Relaxed surfaces of Pb3Zr10B16 (P-6m2)

Miller indices refer to the conventional cell with roughly a = 3.2 Å, c = 41.8 Å. A slab's termination, or an adsorbate's site, needn't be the most stable one. Unless it was free, the lattice is the bulk crystal's, which may come from another functional.

A (0001) slab (16 B, 3 Pb and 10 Zr atoms), relaxed in r2SCAN:
29
Lattice="3.2035 0 0 -1.6017 2.7743 0 0 0 53.4024" pbc="T T F"
Pb 0 1.85 7.417
Zr 0 0 10.156
B 1.602 0.925 11.842
B 0 1.85 11.851
Zr 0 0 13.614
B 1.602 0.925 15.382
B 0 1.85 15.384
Zr 0 0 17.151
B 1.602 0.925 18.916
B 0 1.85 18.918
Zr 0 0 20.683
B 1.602 0.925 22.453
B 0 1.85 22.453
Zr 0 0 24.148
Pb 0 1.85 26.701
Zr 0 0 29.254
B 1.602 0.925 30.949
B 0 1.85 30.95
Zr 0 0 32.719
B 1.602 0.925 34.486
B 0 1.85 34.484
Zr 0 0 36.251
B 1.602 0.925 38.021
B 0 1.85 38.018
Zr 0 0 39.788
B 1.602 0.925 41.561
B 0 1.85 41.552
Zr 0 0 43.247
Pb 0 1.85 45.985

A (10-15) slab (64 B, 12 Pb and 40 Zr atoms), relaxed in r2SCAN with the first 53 atoms held:
116
Lattice="3.2035 0 0 1.6017 43.9783 0 0 0 28.3282" pbc="T T F"
Zr 1.602 3.085 11.734
B 1.602 32.507 11.768
B 3.203 36.156 12.006
B 3.203 1.114 12.053
Zr 3.203 30.538 12.088
B 3.203 24.919 12.169
Zr 3.203 13.954 12.422
B 1.602 28.569 12.408
B 3.203 8.41 12.529
Zr 1.602 23.024 12.514
Pb 3.203 20.215 12.555
Zr 1.602 6.44 12.848
B 1.602 12.053 12.765
B 1.602 0.822 12.93
B 1.602 35.865 12.884
B 3.203 4.469 13.168
Zr 3.203 33.892 13.203
B 3.203 28.276 13.285
Pb 3.203 40.186 13.346
Zr 1.602 42.899 13.273
B 1.602 31.926 13.524
B 3.203 11.767 13.645
Zr 1.602 26.306 13.605
B 3.203 24.341 13.926
B 1.602 4.179 14.046
Zr 1.602 9.797 13.964
Pb 1.602 16.179 14.137
B 3.203 7.826 14.284
Zr 3.203 37.182 14.296
Zr 3.203 2.21 14.366
B 3.203 31.632 14.401
B 1.602 35.281 14.639
B 1.602 0.239 14.685
Zr 1.602 29.663 14.721
B 1.602 24.044 14.802
B 3.203 27.694 15.04
Zr 1.602 13.078 15.055
Zr 3.203 22.149 15.147
B 1.602 7.535 15.162
Pb 1.602 19.34 15.187
B 3.203 11.178 15.398
Zr 3.203 5.564 15.481
B 3.203 34.99 15.516
B 1.602 43.925 15.563
B 1.602 3.594 15.801
Zr 1.602 33.017 15.835
B 1.602 27.401 15.918
Zr 3.203 42.024 15.905
Pb 1.602 39.311 15.978
Zr 3.203 25.431 16.237
B 3.203 31.051 16.156
B 1.602 10.892 16.277
Zr 3.203 8.921 16.597
B 1.602 13.579 7.863
Zr 3.203 35.537 8.033
B 3.203 13.44 8.329
B 1.602 33.754 8.411
Zr 1.602 11.391 8.735
Zr 3.203 38.762 8.968
B 3.203 33.371 9.104
B 3.203 9.596 9.193
B 1.602 36.949 9.398
Zr 1.602 31.385 9.472
Zr 1.602 14.794 9.807
B 1.602 9.232 9.885
B 3.203 29.562 9.896
B 3.203 12.879 10.136
Pb 1.602 41.186 10.13
Zr 3.203 7.272 10.234
B 3.203 36.683 10.245
B 1.602 29.15 10.593
Zr 1.602 34.763 10.634
B 1.602 5.433 10.66
Zr 3.203 43.785 10.708
B 3.203 32.778 10.892
B 1.602 12.606 11.007
Zr 3.203 27.162 11.006
Pb 3.203 17.137 11.244
B 3.203 5.044 11.365
Zr 3.203 10.657 11.388
B 1.602 25.298 11.43
Zr 1.602 38.074 11.607
B 1.602 8.668 11.654
B 1.602 23.48 16.584
B 3.203 3.337 16.673
Zr 1.602 1.34 16.938
B 1.602 30.64 16.896
B 1.602 6.962 16.963
Zr 1.602 36.378 17.006
Pb 3.203 15.192 17.087
Zr 3.203 28.836 17.329
B 3.203 34.414 17.327
B 1.602 43.364 17.336
B 3.203 23.186 17.448
B 3.203 6.572 17.669
Zr 3.203 12.095 17.689
B 1.602 26.838 17.723
Zr 1.602 21.25 17.773
B 1.602 34.248 17.806
Zr 1.602 4.74 18.095
B 3.203 43.089 18.207
B 3.203 2.774 18.432
Pb 3.203 18.454 18.393
B 3.203 26.442 18.43
Zr 1.602 41.139 18.616
Pb 3.203 38.409 18.833
Zr 1.602 24.634 18.863
B 1.602 2.412 19.125
B 3.203 22.654 19.176
Zr 3.203 0.629 19.587
Pb 1.602 13.987 19.813
B 1.602 22.293 19.911
B 3.203 42.573 20.026
B 1.602 42.434 20.501
Zr 3.203 20.777 20.638
Pb 1.602 17.922 21.269

A (10-17) slab (80 B, 15 Pb and 50 Zr atoms), relaxed in r2SCAN with the first 53 atoms held:
145
Lattice="3.2035 0 0 1.6017 46.0306 0 0 0 27.5295" pbc="T T F"
B 1.602 20.074 11.408
Zr 3.203 18.152 11.533
B 1.602 2.851 11.553
Pb 3.203 36.277 11.807
B 3.203 27.658 11.877
B 3.203 40.908 11.922
Zr 1.602 25.666 11.969
Zr 1.602 38.98 12.045
B 3.203 23.672 12.062
B 3.203 2.462 12.392
Pb 3.203 11.166 12.362
Zr 3.203 33.184 12.408
Zr 1.602 0.467 12.484
B 1.602 31.255 12.531
B 1.602 44.504 12.576
Zr 3.203 7.981 12.92
B 1.602 23.281 12.9
B 1.602 6.054 13.043
Zr 3.203 21.288 12.992
B 1.602 19.299 13.087
B 3.203 30.866 13.369
B 3.203 44.115 13.415
Zr 1.602 28.87 13.461
Zr 1.602 42.123 13.508
B 3.203 26.879 13.554
B 3.203 40.128 13.599
Pb 3.203 14.186 13.768
B 3.203 5.669 13.884
B 3.203 18.904 13.923
Zr 1.602 3.675 13.976
Zr 1.602 16.982 14.048
B 3.203 1.68 14.068
Pb 1.602 35.106 14.323
B 1.602 26.488 14.392
B 1.602 39.737 14.438
Zr 3.203 24.495 14.485
B 1.602 22.502 14.577
Zr 3.203 37.809 14.56
B 1.602 1.291 14.907
Pb 1.602 9.996 14.878
Zr 1.602 32.013 14.923
B 3.203 30.085 15.046
Zr 1.602 45.327 14.999
B 3.203 43.333 15.091
Zr 1.602 6.81 15.435
B 3.203 22.111 15.415
Zr 1.602 20.117 15.508
B 3.203 4.883 15.559
B 3.203 18.128 15.602
B 1.602 29.695 15.885
B 1.602 42.945 15.93
Zr 3.203 27.7 15.976
Zr 3.203 40.952 16.023
Zr 3.203 9.96 7.684
B 1.602 33.352 7.812
B 3.203 0.558 7.855
Zr 3.203 23.7 7.978
B 1.602 25.455 8.032
B 1.602 8.366 8.192
B 1.602 21.769 8.243
B 1.602 0.365 8.301
Pb 3.203 16.793 8.335
B 3.203 33.139 8.258
Zr 1.602 31.069 8.449
Zr 1.602 44.315 8.514
B 3.203 29.279 8.717
B 3.203 42.482 8.753
B 3.203 7.947 8.897
B 3.203 21.332 8.868
Zr 1.602 5.948 8.983
Zr 1.602 19.46 9.012
Pb 1.602 37.447 8.959
Pb 1.602 12.274 9.142
B 3.203 4.114 9.206
Zr 3.203 26.802 9.359
B 1.602 28.816 9.362
B 1.602 42.038 9.383
B 1.602 24.816 9.624
Zr 3.203 40.165 9.556
Zr 1.602 34.381 9.834
B 1.602 3.673 9.881
Zr 3.203 1.673 9.95
B 3.203 32.408 10.002
B 3.203 45.645 10.05
Zr 1.602 9.183 10.434
B 3.203 24.442 10.423
B 3.203 7.202 10.536
Zr 1.602 22.478 10.55
B 3.203 20.483 10.588
B 1.602 32.029 10.833
Pb 1.602 15.352 10.949
B 1.602 45.265 10.883
B 1.602 28.022 11.031
Zr 3.203 30.04 11.007
Zr 3.203 43.29 11.05
B 1.602 41.277 11.101
B 1.602 6.824 11.364
Zr 3.203 4.844 11.528
B 1.602 25.714 16.084
B 1.602 38.953 16.138
Zr 3.203 2.479 16.424
B 1.602 4.486 16.395
B 1.602 17.733 16.45
Zr 3.203 15.764 16.508
B 1.602 0.516 16.588
Pb 1.602 12.906 16.65
Zr 1.602 23.33 16.938
B 3.203 25.312 16.901
Zr 1.602 36.598 17.042
B 3.203 38.539 16.957
B 3.203 21.357 17.057
Pb 3.203 33.823 17.097
B 3.203 0.123 17.416
Zr 3.203 30.798 17.516
Zr 3.203 44.139 17.452
B 1.602 28.865 17.555
B 1.602 42.17 17.616
Pb 3.203 8.696 17.732
B 1.602 20.986 17.857
Zr 3.203 5.51 18.016
B 1.602 3.626 18.107
B 1.602 16.947 18.093
Zr 3.203 18.989 18.127
B 3.203 28.472 18.357
B 3.203 41.789 18.419
Zr 1.602 26.466 18.466
Zr 1.602 39.754 18.501
B 3.203 24.502 18.604
B 3.203 3.148 18.743
B 3.203 37.773 18.678
B 3.203 16.468 18.766
Zr 1.602 1.303 18.967
B 1.602 45.339 19.113
Zr 1.602 14.836 19.209
B 1.602 24.057 19.243
B 1.602 37.301 19.343
B 1.602 20.348 19.449
Pb 3.203 11.894 19.471
Zr 3.203 22.12 19.499
Zr 3.203 35.571 19.679
B 3.203 44.878 19.763
Zr 1.602 29.586 19.868
Zr 1.602 43.077 19.928
Pb 1.602 32.626 19.957
Pb 1.602 7.227 20.314

A (10-17) slab (80 B, 15 Pb and 50 Zr atoms), relaxed in r2SCAN with the first 51 atoms held:
145
Lattice="3.2035 0 0 1.6017 46.0306 0 0 0 27.5314" pbc="T T F"
Zr 1.602 24.004 11.488
B 1.602 33.511 11.832
Pb 1.602 42.129 11.762
B 3.203 0.729 11.877
Zr 3.203 31.518 11.924
B 1.602 29.525 12.017
Zr 3.203 44.832 12
B 1.602 8.314 12.347
Pb 1.602 17.019 12.317
Zr 3.203 6.32 12.439
Zr 1.602 39.036 12.363
B 1.602 4.325 12.531
B 3.203 37.107 12.486
Zr 1.602 13.833 12.875
Zr 1.602 27.14 12.947
B 3.203 29.133 12.855
B 3.203 11.906 12.998
B 3.203 25.151 13.042
B 1.602 36.718 13.324
B 3.203 3.937 13.37
Zr 3.203 34.722 13.416
Zr 1.602 1.945 13.463
B 1.602 32.732 13.509
B 1.602 45.98 13.554
Pb 1.602 20.039 13.723
B 1.602 11.521 13.839
Zr 3.203 9.527 13.931
B 1.602 24.756 13.878
B 1.602 7.533 14.023
Zr 3.203 22.834 14.003
B 3.203 32.34 14.347
Pb 3.203 40.959 14.278
Zr 1.602 30.347 14.44
B 3.203 45.589 14.392
B 3.203 28.354 14.532
Zr 1.602 43.662 14.515
Pb 3.203 15.848 14.833
B 3.203 7.144 14.862
Zr 3.203 37.866 14.878
B 3.203 3.155 15.046
Zr 1.602 5.149 14.954
B 1.602 35.937 15.001
Zr 3.203 12.663 15.39
B 1.602 27.963 15.37
B 1.602 10.736 15.513
Zr 3.203 25.97 15.462
B 1.602 23.981 15.557
B 3.203 35.548 15.84
B 1.602 2.766 15.885
Zr 1.602 33.552 15.931
Zr 3.203 0.774 15.978
Zr 1.602 15.804 7.633
B 1.602 6.413 7.814
Zr 1.602 29.571 7.932
B 3.203 31.335 7.992
B 3.203 14.211 8.145
B 3.203 27.641 8.189
B 3.203 6.22 8.258
Pb 1.602 22.658 8.299
Zr 3.203 37.058 8.393
B 1.602 38.887 8.424
Zr 1.602 4.138 8.47
B 3.203 2.303 8.707
B 1.602 35.214 8.666
B 1.602 27.2 8.814
Zr 3.203 11.798 8.939
B 1.602 13.796 8.852
Pb 3.203 43.302 8.928
Zr 3.203 25.326 8.955
Pb 3.203 18.121 9.092
B 1.602 9.965 9.166
B 1.602 1.861 9.338
Zr 1.602 32.682 9.302
B 3.203 34.733 9.304
Zr 1.602 46.02 9.515
B 3.203 30.682 9.577
Zr 3.203 40.143 9.592
B 3.203 9.525 9.842
Zr 1.602 7.527 9.909
B 3.203 5.468 10.006
B 1.602 38.22 10.022
Zr 3.203 15.034 10.386
B 1.602 30.307 10.377
B 1.602 13.053 10.491
B 1.602 26.343 10.534
Zr 3.203 28.34 10.5
B 1.602 5.087 10.839
B 3.203 37.874 10.83
Pb 3.203 21.198 10.907
Zr 3.203 3.113 11.005
B 3.203 33.885 10.979
Zr 1.602 35.886 10.972
B 1.602 1.1 11.057
B 3.203 12.676 11.319
B 3.203 25.938 11.345
B 3.203 8.709 11.525
Zr 1.602 10.697 11.485
B 3.203 31.564 16.053
B 3.203 44.808 16.093
Zr 1.602 8.332 16.379
B 3.203 10.338 16.35
B 3.203 23.582 16.403
B 3.203 6.369 16.543
Zr 1.602 21.612 16.459
Pb 3.203 18.754 16.602
Zr 3.203 29.178 16.889
B 1.602 31.171 16.884
B 1.602 44.394 16.913
B 1.602 27.204 17.01
Zr 3.203 42.461 17.006
Pb 1.602 39.696 17.056
Zr 3.203 3.962 17.407
B 1.602 5.977 17.37
Zr 1.602 36.682 17.416
B 3.203 34.762 17.488
B 1.602 1.993 17.572
Pb 1.602 14.548 17.687
B 3.203 26.825 17.809
Zr 1.602 11.364 17.97
B 3.203 22.793 18.048
B 3.203 9.48 18.061
Zr 1.602 24.83 18.074
B 1.602 34.359 18.283
B 3.203 1.615 18.375
Zr 3.203 32.356 18.54
Zr 3.203 45.61 18.459
B 1.602 30.313 18.576
B 1.602 43.636 18.635
B 1.602 9.001 18.697
B 1.602 22.311 18.718
Zr 3.203 7.156 18.923
B 1.602 5.162 19.066
Zr 3.203 20.681 19.158
B 3.203 29.833 19.201
B 3.203 43.16 19.302
Pb 1.602 17.738 19.421
B 3.203 26.174 19.396
Zr 1.602 27.946 19.452
Zr 1.602 41.435 19.64
B 3.203 4.702 19.717
Pb 3.203 38.487 19.839
Zr 1.602 2.902 19.884
B 1.602 33.667 19.858
Zr 3.203 35.29 19.926
Pb 3.203 13.081 20.27

A (10-16) slab (64 B, 12 Pb and 40 Zr atoms), relaxed in r2SCAN with the first 56 atoms held:
116
Lattice="3.2035 0 0 0 44.9306 0 0 0 28.2513" pbc="T T F"
B 1.602 1.406 11.755
B 0 9.005 11.798
Zr 1.602 7.019 12.002
Zr 0 44.353 11.959
B 0 5.033 12.205
B 1.602 42.367 12.162
B 0 25.507 12.407
Pb 1.602 13.381 12.548
B 1.602 33.106 12.451
Zr 1.602 23.522 12.611
Zr 0 31.119 12.654
B 0 21.541 12.816
B 1.602 29.136 12.859
B 0 42.023 13.021
B 1.602 4.692 13.065
Pb 0 37.393 13.165
Zr 0 2.706 13.268
Zr 1.602 10.232 13.283
Zr 1.602 40.105 13.251
B 1.602 0.72 13.472
B 0 8.315 13.514
B 1.602 21.194 13.673
B 0 28.792 13.717
Pb 1.602 16.475 13.782
Zr 0 19.282 13.906
Zr 1.602 26.808 13.921
Zr 0 34.339 13.938
B 0 24.823 14.125
B 1.602 32.42 14.168
B 0 0.379 14.331
B 1.602 7.977 14.375
Zr 1.602 43.325 14.536
Zr 0 5.992 14.579
B 0 41.339 14.739
B 1.602 4.005 14.782
B 1.602 24.479 14.984
B 0 32.078 15.028
Pb 0 12.353 15.125
Zr 0 22.494 15.187
Zr 1.602 30.091 15.231
B 1.602 20.514 15.393
B 0 28.109 15.436
B 0 3.664 15.642
B 1.602 40.995 15.598
Pb 1.602 36.366 15.742
Zr 1.602 1.678 15.845
Zr 0 39.078 15.828
Zr 0 9.204 15.86
B 0 44.622 16.049
B 1.602 7.287 16.091
B 0 20.166 16.25
B 1.602 27.764 16.294
Pb 0 15.447 16.359
Zr 1.602 18.254 16.483
Zr 0 25.78 16.498
Zr 1.602 33.311 16.515
Zr 0 33.064 7.604
B 1.602 31.262 7.874
B 0 30.838 8.543
B 0 10.174 8.725
Zr 0 36.225 8.719
Zr 1.602 28.837 8.793
B 1.602 34.393 9.049
B 0 27.008 9.127
B 1.602 9.999 9.175
Zr 0 7.918 9.432
B 1.602 6.083 9.769
B 1.602 26.56 9.794
B 0 34.079 9.88
Zr 0 24.573 10.049
Pb 1.602 38.578 10.022
Zr 1.602 32.138 10.152
B 0 30.133 10.287
B 0 5.678 10.449
B 1.602 22.703 10.353
Zr 1.602 3.693 10.711
Zr 0 11.26 10.74
Zr 0 41.143 10.742
B 1.602 9.322 10.936
Pb 0 17.656 10.942
B 0 1.833 11.042
B 0 22.275 11.019
B 1.602 29.784 11.131
Zr 1.602 20.414 11.318
Zr 1.602 35.39 11.316
Zr 0 27.835 11.391
B 1.602 25.851 11.548
B 0 33.464 11.623
B 1.602 23.791 16.764
B 0 31.375 16.796
B 0 6.939 16.903
B 1.602 44.311 16.904
Zr 1.602 4.919 17.111
Zr 0 42.302 17.051
B 1.602 31.163 17.272
B 1.602 40.327 17.334
B 0 2.975 17.406
B 0 23.344 17.44
Zr 1.602 21.511 17.758
B 0 19.521 17.981
B 1.602 2.546 18.088
Pb 1.602 11.146 18.094
B 0 39.999 18.187
Zr 0 0.692 18.405
Zr 1.602 8.015 18.422
Pb 0 35.261 18.492
Zr 1.602 38.023 18.474
B 1.602 43.643 18.63
B 1.602 19.086 18.687
Zr 0 17.434 19.148
Pb 1.602 14.553 19.255
B 0 43.239 19.3
Zr 1.602 41.43 19.654
B 0 39.371 19.97
B 1.602 39.203 20.434
Pb 0 9.598 20.737

A (10-11) slab (64 B, 12 Pb and 40 Zr atoms), relaxed in r2SCAN with the first 52 atoms held:
116
Lattice="3.2035 0 0 1.6017 41.8255 0 0 0 28.2626" pbc="T T F"
B 1.602 14.391 11.77
Zr 3.203 28.212 11.762
B 3.203 3.747 11.989
Zr 3.203 31.742 11.996
Pb 1.602 18.73 12.058
B 3.203 7.277 12.223
Zr 3.203 35.269 12.231
Pb 1.602 22.053 12.279
B 3.203 10.806 12.458
Zr 3.203 38.728 12.461
B 1.602 26.392 12.567
B 3.203 14.335 12.693
Zr 1.602 1.993 12.799
B 1.602 29.917 12.802
Zr 1.602 5.452 13.029
B 1.602 33.446 13.036
Zr 1.602 8.979 13.263
B 1.602 36.974 13.271
Zr 1.602 12.509 13.498
B 3.203 26.325 13.49
Pb 1.602 41.212 13.553
Zr 1.602 15.96 13.728
B 3.203 29.854 13.724
B 3.203 3.625 13.834
B 3.203 33.383 13.959
B 3.203 7.152 14.069
B 3.203 36.913 14.194
B 3.203 10.682 14.303
Zr 1.602 24.578 14.3
B 3.203 14.207 14.538
Zr 1.602 28.028 14.53
B 1.602 3.563 14.757
Pb 3.203 18.546 14.826
Zr 1.602 31.558 14.764
B 1.602 7.093 14.992
Pb 3.203 21.869 15.047
Zr 1.602 35.085 14.999
B 1.602 10.622 15.226
Zr 1.602 38.544 15.229
B 3.203 26.208 15.336
B 1.602 14.151 15.461
Zr 3.203 1.809 15.567
B 3.203 29.733 15.57
Zr 3.203 5.268 15.797
B 3.203 33.262 15.805
Zr 3.203 8.795 16.032
B 3.203 36.79 16.039
Zr 3.203 12.325 16.266
B 1.602 26.141 16.258
Pb 3.203 41.028 16.321
Zr 3.203 15.776 16.496
B 1.602 29.67 16.493
B 1.602 33.747 7.895
B 3.203 33.734 8.393
B 3.203 7.508 8.925
Zr 1.602 28.329 9.097
Zr 1.602 31.875 9.282
B 1.601 7.464 9.426
B 3.203 14.546 9.393
Zr 1.602 35.453 9.518
Zr 1.602 38.834 9.744
B 1.602 14.519 9.887
B 3.204 26.678 9.888
Zr 3.203 2.224 10.097
B 3.204 30.059 10.067
Pb 3.203 41.425 10.189
Zr 3.203 5.623 10.316
B 3.203 33.622 10.269
Zr 3.203 9.16 10.553
B 1.602 26.481 10.649
B 3.203 37.145 10.557
Zr 3.204 12.685 10.785
Zr 3.203 16.17 11.003
B 1.602 29.991 10.958
B 1.602 3.807 11.117
B 1.602 33.559 11.18
B 1.602 7.337 11.308
B 1.602 37.089 11.44
Zr 3.204 24.803 11.54
B 1.602 10.864 11.583
B 1.602 3.438 16.626
B 1.602 33.203 16.674
B 1.602 6.974 16.824
Zr 3.204 24.313 17.028
B 1.602 36.741 16.96
B 1.602 10.497 17.079
B 1.602 14.024 17.297
Zr 3.203 27.812 17.317
B 3.204 3.369 17.532
Zr 3.203 31.411 17.466
B 3.204 6.919 17.703
Zr 3.204 34.886 17.692
B 3.203 10.433 17.989
Pb 1.605 18.313 17.958
B 1.602 25.972 18.067
Zr 3.203 38.382 18.08
B 3.203 13.97 18.178
Pb 1.602 21.741 18.317
Zr 1.603 1.595 18.427
B 1.602 29.59 18.388
Zr 1.602 5.115 18.498
Zr 1.602 8.609 18.74
B 1.602 36.553 18.846
B 3.204 25.813 18.876
B 3.203 29.566 18.886
Zr 1.602 12.147 18.979
Zr 1.602 15.48 19.282
Pb 1.603 40.829 19.321
B 3.204 3.312 19.427
B 3.204 36.496 19.354
B 1.603 3.301 19.936
B 3.203 10.309 19.872
Zr 1.602 24.494 19.923
B 1.602 10.264 20.372
Pb 3.204 17.833 20.884
Pb 3.206 21.878 21.241

A (10-15) slab (64 B, 12 Pb and 40 Zr atoms), relaxed in r2SCAN with the first 46 atoms held:
116
Lattice="3.2035 0 0 1.6017 43.9783 0 0 0 25.6475" pbc="T T F"
Zr 1.602 14.829 10.904
B 3.203 29.444 10.889
B 1.602 9.285 11.011
Pb 1.602 21.09 11.036
Zr 3.203 23.899 10.996
B 3.203 12.928 11.247
Zr 3.203 7.315 11.33
B 3.203 1.697 11.412
B 3.203 36.74 11.365
B 1.602 5.344 11.65
Zr 1.602 34.768 11.684
B 1.602 29.151 11.767
Pb 1.602 41.061 11.827
Zr 3.203 43.774 11.754
B 3.203 32.801 12.005
B 1.602 12.642 12.126
Zr 3.203 27.181 12.086
Zr 3.203 10.672 12.446
B 1.602 25.216 12.408
B 3.203 5.054 12.528
Pb 3.203 17.054 12.618
Zr 1.602 3.085 12.848
B 1.602 8.701 12.765
Zr 1.602 38.057 12.778
B 1.602 32.507 12.882
B 3.203 36.156 13.12
B 3.203 1.114 13.167
Zr 3.203 30.538 13.202
B 3.203 24.919 13.284
Zr 3.203 13.954 13.537
B 1.602 28.569 13.522
B 3.203 8.41 13.643
Zr 1.602 23.024 13.628
Pb 3.203 20.215 13.669
B 1.602 12.053 13.88
B 1.602 0.822 14.044
Zr 1.602 6.44 13.963
B 1.602 35.865 13.998
B 3.203 4.469 14.282
Zr 3.203 33.892 14.317
B 3.203 28.276 14.399
Zr 1.602 42.899 14.387
Pb 3.203 40.186 14.46
B 1.602 31.926 14.638
Zr 1.602 26.306 14.719
B 3.203 11.767 14.759
Zr 1.602 39.5 7.423
B 1.602 10.247 7.833
Zr 3.203 32.222 8.047
B 3.203 37.896 7.998
Zr 3.203 15.424 8.154
Pb 3.203 22.24 8.154
B 3.203 26.663 8.219
B 3.203 2.645 8.276
B 3.203 10.095 8.299
Zr 1.602 25.018 8.284
B 1.602 30.491 8.422
Pb 3.203 41.906 8.558
B 1.602 2.498 8.743
Zr 1.602 8.039 8.721
B 1.602 13.845 8.753
B 1.602 37.561 8.752
B 3.203 30.082 9.12
Zr 3.203 35.642 9.106
Zr 3.203 0.537 9.159
B 3.203 6.28 9.162
Zr 1.602 28.094 9.398
B 1.602 33.662 9.413
B 3.203 13.505 9.508
Pb 1.602 17.842 9.519
Zr 1.602 11.553 9.804
B 1.602 5.926 9.893
B 3.203 26.119 9.856
B 3.203 9.543 10.12
Zr 3.203 3.986 10.201
B 3.203 33.363 10.249
Zr 3.203 38.957 10.154
B 1.602 1.961 10.539
B 1.602 37.035 10.506
Zr 1.602 31.436 10.639
B 1.602 25.796 10.675
Zr 1.602 9.756 15.007
B 3.203 24.36 15.03
B 1.602 4.182 15.139
Zr 3.203 2.205 15.42
B 3.203 7.825 15.396
Pb 1.602 16.098 15.533
B 3.203 31.649 15.524
Zr 3.203 37.136 15.509
B 1.602 0.27 15.799
B 1.602 35.288 15.785
B 1.602 24.098 15.867
Zr 1.602 29.617 15.854
B 1.602 7.528 16.231
Zr 1.602 12.965 16.242
B 3.203 27.649 16.194
Pb 1.602 19.321 16.423
B 3.203 11.1 16.542
Zr 3.203 22.251 16.472
B 3.203 34.92 16.494
Zr 3.203 5.52 16.556
B 1.602 43.97 16.647
B 1.602 3.594 16.94
B 1.602 27.294 16.902
Zr 1.602 33.135 16.925
Zr 3.203 42.102 17.031
B 1.602 10.708 17.232
B 3.203 31.089 17.347
Pb 1.602 39.36 17.295
Zr 3.203 25.442 17.366
B 1.602 23.628 17.534
B 3.203 3.226 17.64
Zr 3.203 8.945 17.593
B 1.602 30.93 17.81
Zr 1.602 1.425 18.001
Pb 3.203 14.999 18.262

A (10-14) slab (64 B, 12 Pb and 40 Zr atoms), relaxed in r2SCAN with the first 55 atoms held:
116
Lattice="3.2035 0 0 0 43.1836 0 0 0 28.5926" pbc="T T F"
B 0 0.777 11.925
B 1.602 4.432 11.94
B 1.602 11.746 11.971
Zr 0 29.675 11.954
Pb 0 16.18 12.193
Zr 0 9.799 12.41
B 0 24.071 12.378
B 1.602 27.728 12.393
B 1.602 35.039 12.424
Zr 1.602 42.084 12.383
Pb 0 39.381 12.621
B 0 4.196 12.834
B 1.602 7.851 12.849
Zr 1.602 22.2 12.837
Zr 0 33.09 12.862
Pb 0 19.399 13.049
Zr 1.602 2.251 13.274
Zr 0 13.141 13.299
B 0 27.489 13.287
B 1.602 31.147 13.302
B 0 0.303 13.713
B 0 7.614 13.743
Zr 1.602 25.543 13.726
B 1.602 11.265 13.757
Zr 0 36.441 13.753
Zr 1.602 5.667 14.182
B 0 23.601 14.167
B 0 30.908 14.196
B 1.602 34.563 14.211
B 1.602 0.064 14.606
B 0 3.719 14.621
Zr 1.602 28.962 14.635
B 0 11.033 14.652
Pb 1.602 15.467 14.874
Zr 1.602 9.086 15.091
B 1.602 23.358 15.059
B 0 27.015 15.074
B 0 34.326 15.105
Zr 0 41.371 15.064
Pb 1.602 38.668 15.302
B 1.602 3.483 15.515
B 0 7.138 15.53
Zr 0 21.488 15.518
Zr 1.602 32.377 15.543
Pb 1.602 18.686 15.73
Zr 0 1.538 15.955
Zr 1.602 12.428 15.98
B 1.602 26.776 15.968
B 0 30.434 15.983
B 1.602 6.902 16.424
B 0 10.552 16.438
Zr 0 24.83 16.407
Zr 1.602 35.728 16.434
B 1.602 42.773 16.394
Zr 0 4.954 16.863
Zr 0 34.414 7.612
B 1.602 32.658 8.093
Zr 0 37.681 8.339
B 1.602 12.58 8.782
B 0 32.316 8.807
B 1.602 35.906 8.889
B 0 12.454 9.248
Zr 1.602 30.351 9.286
Pb 1.602 40.173 9.33
B 0 5.012 9.615
Zr 1.602 10.426 9.75
B 0 28.561 9.827
B 0 35.694 9.752
Zr 0 42.784 9.786
B 1.602 4.875 10.095
B 0 8.642 10.289
Zr 1.602 33.8 10.253
B 1.602 28.193 10.546
Zr 0 2.897 10.646
B 0 31.828 10.62
Zr 1.602 13.87 10.667
B 1.602 8.343 11.032
Zr 1.602 37.171 11.02
B 1.602 0.991 11.076
B 0 11.965 11.081
Zr 0 26.237 11.08
Zr 0 6.428 11.483
B 1.602 31.58 11.5
B 1.602 24.403 11.616
B 0 35.295 11.557
B 1.602 30.071 16.749
B 1.602 22.905 16.873
B 0 33.835 16.945
B 1.602 3.058 17.311
B 1.602 10.311 17.287
Zr 0 28.295 17.289
B 0 42.534 17.288
B 1.602 33.693 17.44
Zr 0 8.326 17.735
B 0 22.664 17.752
B 1.602 26.326 17.804
Zr 1.602 40.625 17.824
Pb 0 14.624 17.939
B 0 2.827 18.171
Zr 1.602 20.753 18.198
Pb 0 37.891 18.167
B 1.602 6.438 18.26
B 0 25.974 18.534
Zr 1.602 0.897 18.586
Zr 0 11.563 18.669
B 0 6.102 18.993
Pb 0 18.002 19.002
Zr 1.602 24.197 19.076
B 0 42.122 19.131
Zr 1.602 4.348 19.455
B 0 22.242 19.509
B 1.602 42.015 19.631
B 1.602 21.93 20.266
Pb 1.602 13.539 20.715
Zr 0 20.468 21.093
Pb 1.602 17.674 21.913
